Relaxed structures from a DFT study of CCHCC adsorbed on Ru(0001)

They can include metastable forms and reference structures, such as a clean host or a free molecule. Learned potentials proposed many of the starting structures, and made any amorphous part.

A slab (C4HRu64), relaxed in rev-vdW-DF2 with the first 32 atoms held:
69
Lattice="10.8425 0 0 -5.4212 9.3898 0 0 0 22.5" pbc="T T F"
Ru 0 1.565 6
Ru 2.711 1.565 6
Ru 5.421 1.565 6
Ru 8.132 1.565 6
Ru -1.355 3.912 6
Ru 1.355 3.912 6
Ru 4.066 3.912 6
Ru 6.777 3.912 6
Ru -2.711 6.26 6
Ru 0 6.26 6
Ru 2.711 6.26 6
Ru 5.421 6.26 6
Ru -4.066 8.607 6
Ru -1.355 8.607 6
Ru 1.355 8.607 6
Ru 4.066 8.607 6
Ru 1.355 0.783 8.138
Ru 4.066 0.783 8.138
Ru 6.777 0.783 8.138
Ru 9.487 0.783 8.138
Ru 0 3.13 8.138
Ru 2.711 3.13 8.138
Ru 5.421 3.13 8.138
Ru 8.132 3.13 8.138
Ru -1.355 5.477 8.138
Ru 1.355 5.477 8.138
Ru 4.066 5.477 8.138
Ru 6.777 5.477 8.138
Ru -2.711 7.825 8.138
Ru 0 7.825 8.138
Ru 2.711 7.825 8.138
Ru 5.421 7.825 8.138
Ru 1.35 3.928 10.229
Ru 4.062 3.896 10.243
Ru 5.426 1.546 10.261
Ru 0.006 1.561 10.269
Ru 2.72 1.563 10.3
Ru 8.142 1.557 10.268
Ru -1.346 3.907 10.266
Ru 6.806 3.931 10.258
Ru -2.704 6.282 10.271
Ru 0.009 6.261 10.274
Ru 2.703 6.259 10.253
Ru 5.431 6.262 10.253
Ru -4.068 8.592 10.285
Ru -1.342 8.622 10.276
Ru 1.356 8.608 10.274
Ru 4.092 8.591 10.28
Ru 1.312 0.729 12.342
Ru 9.504 0.747 12.332
Ru 6.82 0.767 12.333
Ru 0.023 3.129 12.32
Ru 8.136 3.137 12.323
Ru -1.358 5.472 12.33
Ru 1.337 5.496 12.324
Ru 0.013 7.832 12.33
Ru 2.685 7.833 12.324
Ru -2.658 7.876 12.338
Ru 2.61 3.077 12.388
Ru 5.552 3.119 12.355
Ru 3.993 5.437 12.357
Ru 6.885 5.439 12.391
Ru 4.07 0.86 12.478
Ru 5.413 7.82 12.474
C 5.456 6.109 13.63
C 4.031 2.597 13.762
C 4.537 3.869 13.983
C 4.631 5.221 14.452
H 4.044 5.577 15.306

A slab (C4HRu64), relaxed in rev-vdW-DF2 with the first 32 atoms held:
69
Lattice="10.8425 0 0 -5.4212 9.3898 0 0 0 22.5" pbc="T T F"
Ru 0 1.565 6
Ru 2.711 1.565 6
Ru 5.421 1.565 6
Ru 8.132 1.565 6
Ru -1.355 3.912 6
Ru 1.355 3.912 6
Ru 4.066 3.912 6
Ru 6.777 3.912 6
Ru -2.711 6.26 6
Ru 0 6.26 6
Ru 2.711 6.26 6
Ru 5.421 6.26 6
Ru -4.066 8.607 6
Ru -1.355 8.607 6
Ru 1.355 8.607 6
Ru 4.066 8.607 6
Ru 1.355 0.783 8.138
Ru 4.066 0.783 8.138
Ru 6.777 0.783 8.138
Ru 9.487 0.783 8.138
Ru 0 3.13 8.138
Ru 2.711 3.13 8.138
Ru 5.421 3.13 8.138
Ru 8.132 3.13 8.138
Ru -1.355 5.477 8.138
Ru 1.355 5.477 8.138
Ru 4.066 5.477 8.138
Ru 6.777 5.477 8.138
Ru -2.711 7.825 8.138
Ru 0 7.825 8.138
Ru 2.711 7.825 8.138
Ru 5.421 7.825 8.138
Ru 2.716 6.255 10.248
Ru 4.065 8.61 10.248
Ru 0.002 1.561 10.27
Ru 2.727 1.557 10.274
Ru 5.424 1.565 10.272
Ru 8.142 1.562 10.266
Ru -1.35 3.91 10.264
Ru 1.361 3.913 10.272
Ru 4.066 3.899 10.257
Ru 6.782 3.909 10.27
Ru 5.428 6.248 10.284
Ru -2.701 6.26 10.271
Ru 0.01 6.253 10.267
Ru -4.057 8.611 10.273
Ru -1.35 8.606 10.273
Ru 1.363 8.61 10.274
Ru 1.39 0.802 12.325
Ru 4.078 0.78 12.331
Ru 6.75 0.793 12.327
Ru -0.01 3.124 12.333
Ru 2.711 3.087 12.325
Ru 5.424 3.143 12.324
Ru 8.141 3.124 12.332
Ru -1.34 5.47 12.328
Ru 6.807 5.461 12.329
Ru -2.702 7.821 12.326
Ru -0.019 7.843 12.332
Ru 9.501 0.864 12.413
Ru 1.307 5.448 12.411
Ru 4.128 5.425 12.41
Ru 2.67 7.836 12.414
Ru 5.485 7.795 12.384
C 4.092 8.761 13.662
C 2.553 6.096 13.784
C 3.724 6.593 14.168
C 4.573 7.725 14.494
H 5.268 7.766 15.334

A slab (C4HRu64), relaxed in rev-vdW-DF2 with the first 32 atoms held:
69
Lattice="10.8425 0 0 -5.4212 9.3898 0 0 0 22.5" pbc="T T F"
Ru 0 1.565 6
Ru 2.711 1.565 6
Ru 5.421 1.565 6
Ru 8.132 1.565 6
Ru -1.355 3.912 6
Ru 1.355 3.912 6
Ru 4.066 3.912 6
Ru 6.777 3.912 6
Ru -2.711 6.26 6
Ru 0 6.26 6
Ru 2.711 6.26 6
Ru 5.421 6.26 6
Ru -4.066 8.607 6
Ru -1.355 8.607 6
Ru 1.355 8.607 6
Ru 4.066 8.607 6
Ru 1.355 0.783 8.138
Ru 4.066 0.783 8.138
Ru 6.777 0.783 8.138
Ru 9.487 0.783 8.138
Ru 0 3.13 8.138
Ru 2.711 3.13 8.138
Ru 5.421 3.13 8.138
Ru 8.132 3.13 8.138
Ru -1.355 5.477 8.138
Ru 1.355 5.477 8.138
Ru 4.066 5.477 8.138
Ru 6.777 5.477 8.138
Ru -2.711 7.825 8.138
Ru 0 7.825 8.138
Ru 2.711 7.825 8.138
Ru 5.421 7.825 8.138
Ru 0.014 1.562 10.265
Ru 2.716 1.561 10.275
Ru 5.431 1.564 10.255
Ru 8.131 1.56 10.265
Ru -1.343 3.904 10.273
Ru 1.356 3.912 10.253
Ru 4.068 3.913 10.264
Ru 6.778 3.912 10.274
Ru -2.703 6.25 10.269
Ru 0.005 6.239 10.28
Ru 2.714 6.252 10.266
Ru 5.436 6.258 10.256
Ru -4.06 8.605 10.267
Ru -1.34 8.598 10.271
Ru 1.355 8.61 10.276
Ru 4.073 8.603 10.26
Ru 1.368 0.771 12.341
Ru 9.468 0.783 12.326
Ru 0.005 3.101 12.331
Ru 8.164 3.148 12.325
Ru -1.37 5.454 12.328
Ru 1.345 5.467 12.348
Ru 6.803 5.479 12.332
Ru -2.719 7.814 12.33
Ru 0.006 7.773 12.326
Ru 2.695 7.843 12.322
Ru 5.426 7.832 12.323
Ru 3.971 0.678 12.376
Ru 6.853 0.729 12.415
Ru 5.45 3.145 12.428
Ru 4.063 5.632 12.396
Ru 2.654 3.087 12.45
C 5.404 1.346 13.612
C 3.581 4.441 13.808
C 3.979 3.175 14.093
C 5.11 2.416 14.515
H 5.746 2.714 15.357

A slab (C4HRu64), relaxed in rev-vdW-DF2 with the first 32 atoms held:
69
Lattice="10.8425 0 0 -5.4212 9.3898 0 0 0 22.5" pbc="T T F"
Ru 0 1.565 6
Ru 2.711 1.565 6
Ru 5.421 1.565 6
Ru 8.132 1.565 6
Ru -1.355 3.912 6
Ru 1.355 3.912 6
Ru 4.066 3.912 6
Ru 6.777 3.912 6
Ru -2.711 6.26 6
Ru 0 6.26 6
Ru 2.711 6.26 6
Ru 5.421 6.26 6
Ru -4.066 8.607 6
Ru -1.355 8.607 6
Ru 1.355 8.607 6
Ru 4.066 8.607 6
Ru 1.355 0.783 8.138
Ru 4.066 0.783 8.138
Ru 6.777 0.783 8.138
Ru 9.487 0.783 8.138
Ru 0 3.13 8.138
Ru 2.711 3.13 8.138
Ru 5.421 3.13 8.138
Ru 8.132 3.13 8.138
Ru -1.355 5.477 8.138
Ru 1.355 5.477 8.138
Ru 4.066 5.477 8.138
Ru 6.777 5.477 8.138
Ru -2.711 7.825 8.138
Ru 0 7.825 8.138
Ru 2.711 7.825 8.138
Ru 5.421 7.825 8.138
Ru 5.428 1.563 10.249
Ru -1.358 8.607 10.248
Ru 0.001 1.563 10.272
Ru 2.712 1.557 10.274
Ru 8.144 1.571 10.258
Ru -1.341 3.902 10.273
Ru 1.359 3.908 10.273
Ru 4.077 3.907 10.267
Ru 6.779 3.907 10.272
Ru -2.706 6.26 10.27
Ru 0.001 6.251 10.274
Ru 2.715 6.251 10.271
Ru 5.426 6.256 10.264
Ru -4.058 8.6 10.266
Ru 1.368 8.607 10.284
Ru 4.072 8.604 10.27
Ru 1.333 0.8 12.327
Ru 9.478 0.773 12.324
Ru 0.008 3.121 12.331
Ru 2.685 3.137 12.332
Ru 8.169 3.151 12.325
Ru -1.354 5.437 12.325
Ru 1.363 5.472 12.327
Ru 4.08 5.468 12.328
Ru 6.777 5.489 12.333
Ru 2.74 7.806 12.329
Ru 5.431 7.82 12.332
Ru 4.036 0.812 12.414
Ru 6.853 0.755 12.411
Ru 5.422 3.187 12.411
Ru -2.775 7.772 12.413
Ru 0.056 7.785 12.384
C -1.477 8.508 13.663
C 5.485 1.784 13.784
C 5.639 0.521 14.169
C -0.34 8.61 14.494
H -0.028 7.986 15.333

A slab (C4HRu64), relaxed in rev-vdW-DF2 with the first 32 atoms held:
69
Lattice="10.8425 0 0 -5.4212 9.3898 0 0 0 22.5" pbc="T T F"
Ru 0 1.565 6
Ru 2.711 1.565 6
Ru 5.421 1.565 6
Ru 8.132 1.565 6
Ru -1.355 3.912 6
Ru 1.355 3.912 6
Ru 4.066 3.912 6
Ru 6.777 3.912 6
Ru -2.711 6.26 6
Ru 0 6.26 6
Ru 2.711 6.26 6
Ru 5.421 6.26 6
Ru -4.066 8.607 6
Ru -1.355 8.607 6
Ru 1.355 8.607 6
Ru 4.066 8.607 6
Ru 1.355 0.783 8.138
Ru 4.066 0.783 8.138
Ru 6.777 0.783 8.138
Ru 9.487 0.783 8.138
Ru 0 3.13 8.138
Ru 2.711 3.13 8.138
Ru 5.421 3.13 8.138
Ru 8.132 3.13 8.138
Ru -1.355 5.477 8.138
Ru 1.355 5.477 8.138
Ru 4.066 5.477 8.138
Ru 6.777 5.477 8.138
Ru -2.711 7.825 8.138
Ru 0 7.825 8.138
Ru 2.711 7.825 8.138
Ru 5.421 7.825 8.138
Ru 0.014 1.562 10.265
Ru 2.715 1.565 10.278
Ru 5.431 1.566 10.257
Ru 8.133 1.562 10.263
Ru -1.342 3.904 10.273
Ru 1.356 3.912 10.254
Ru 4.069 3.912 10.265
Ru 6.776 3.91 10.276
Ru -2.704 6.249 10.268
Ru 0.003 6.24 10.278
Ru 2.713 6.253 10.263
Ru 5.435 6.259 10.257
Ru -4.059 8.605 10.267
Ru -1.34 8.599 10.27
Ru 1.356 8.61 10.276
Ru 4.073 8.604 10.259
Ru 1.369 0.77 12.341
Ru 9.469 0.783 12.326
Ru 0.009 3.102 12.331
Ru 8.164 3.149 12.325
Ru -1.369 5.455 12.327
Ru 1.338 5.471 12.34
Ru 6.803 5.479 12.332
Ru -2.72 7.812 12.329
Ru 0.006 7.775 12.325
Ru 2.696 7.837 12.322
Ru 5.426 7.834 12.323
Ru 3.97 0.675 12.375
Ru 6.86 0.724 12.411
Ru 5.452 3.14 12.444
Ru 4.067 5.631 12.393
Ru 2.656 3.09 12.457
C 5.41 1.311 13.614
C 3.667 4.419 13.802
C 3.989 3.139 14.106
C 5.127 2.378 14.52
H 5.767 2.675 15.358
